Relaxed point defects in YWN2 (P63/mmc)

Each is one defect in a periodic cell, named by the atoms that it adds and removes. Nearby atoms may have rearranged, and its site needn't be the most stable one. Unless it was free, the lattice is the bulk crystal's, which may come from another functional.

One W vacancy (N48W23Y24, net moment 9.7 μB), relaxed in r2SCAN:
95
Lattice="-9.0579 -5.2296 0 9.0579 -5.2296 0 0 0 11.7826" pbc="T T T"
Y -5.976 -5.266 -0.001
Y 5.976 -5.266 -0.001
Y 0 -5.157 -0.001
N -2.996 -8.723 1.684
N 0 -8.716 1.667
N 2.996 -8.723 1.684
N -7.554 -6.078 1.684
N -4.502 -6.117 1.702
N -1.492 -6.118 1.684
N 1.492 -6.118 1.684
N 4.502 -6.117 1.702
N 7.554 -6.078 1.684
N -3.019 -3.486 1.699
N 0 -3.455 1.702
N 3.019 -3.486 1.699
W -1.5 -9.582 2.946
W 1.5 -9.582 2.946
W -6.032 -6.969 2.946
W -2.995 -6.987 2.946
W 0 -6.984 2.946
W 2.995 -6.987 2.946
W 6.032 -6.969 2.946
W -4.529 -4.366 2.946
W -1.503 -4.354 2.946
W 1.503 -4.354 2.946
W 4.529 -4.366 2.946
W 0 -1.716 2.946
N -2.996 -8.723 4.207
N 0 -8.716 4.224
N 2.996 -8.723 4.207
N -7.554 -6.078 4.207
N -4.502 -6.117 4.189
N -1.492 -6.118 4.207
N 1.492 -6.118 4.207
N 4.502 -6.117 4.189
N 7.554 -6.078 4.207
N -3.019 -3.486 4.192
N 0 -3.455 4.189
N 3.019 -3.486 4.192
Y -5.976 -5.266 5.892
Y 5.976 -5.266 5.892
Y -2.985 -5.234 5.895
Y 0 -5.157 5.892
Y 2.985 -5.234 5.895
Y -4.549 -2.642 5.895
Y -1.523 -2.583 5.895
Y 1.523 -2.583 5.895
Y 4.549 -2.642 5.895
Y 0 -10.427 6.057
Y -1.482 -7.86 6.057
Y 1.482 -7.86 6.057
N 0 -6.814 7.537
N -7.411 -4.437 7.537
N 7.411 -4.437 7.537
N -5.997 -6.994 7.582
N -3.002 -6.983 7.592
N 3.002 -6.983 7.592
N 5.997 -6.994 7.582
N -4.49 -4.383 7.582
N 4.49 -4.383 7.582
N -1.508 -4.312 7.582
N 1.508 -4.312 7.582
N 0 -1.724 7.592
W -7.496 -6.084 8.837
W -4.491 -6.123 8.837
W -1.469 -6.064 8.837
W 1.469 -6.064 8.837
W 4.491 -6.123 8.837
W 7.496 -6.084 8.837
W -6.027 -3.541 8.837
W -3.019 -3.486 8.837
W 3.019 -3.486 8.837
W 6.027 -3.541 8.837
W 0 -3.443 8.837
N -5.997 -6.994 10.092
N -3.002 -6.983 10.082
N 3.002 -6.983 10.082
N 5.997 -6.994 10.092
N 0 -6.814 10.137
N -7.411 -4.437 10.137
N -4.49 -4.383 10.092
N 4.49 -4.383 10.092
N 7.411 -4.437 10.137
N -1.508 -4.312 10.092
N 1.508 -4.312 10.092
N 0 -1.724 10.082
Y 0 -10.427 11.616
Y -1.482 -7.86 11.616
Y 1.482 -7.86 11.616
Y -2.985 -5.234 11.779
Y 2.985 -5.234 11.779
Y -4.549 -2.642 11.779
Y -1.523 -2.583 11.779
Y 1.523 -2.583 11.779
Y 4.549 -2.642 11.779
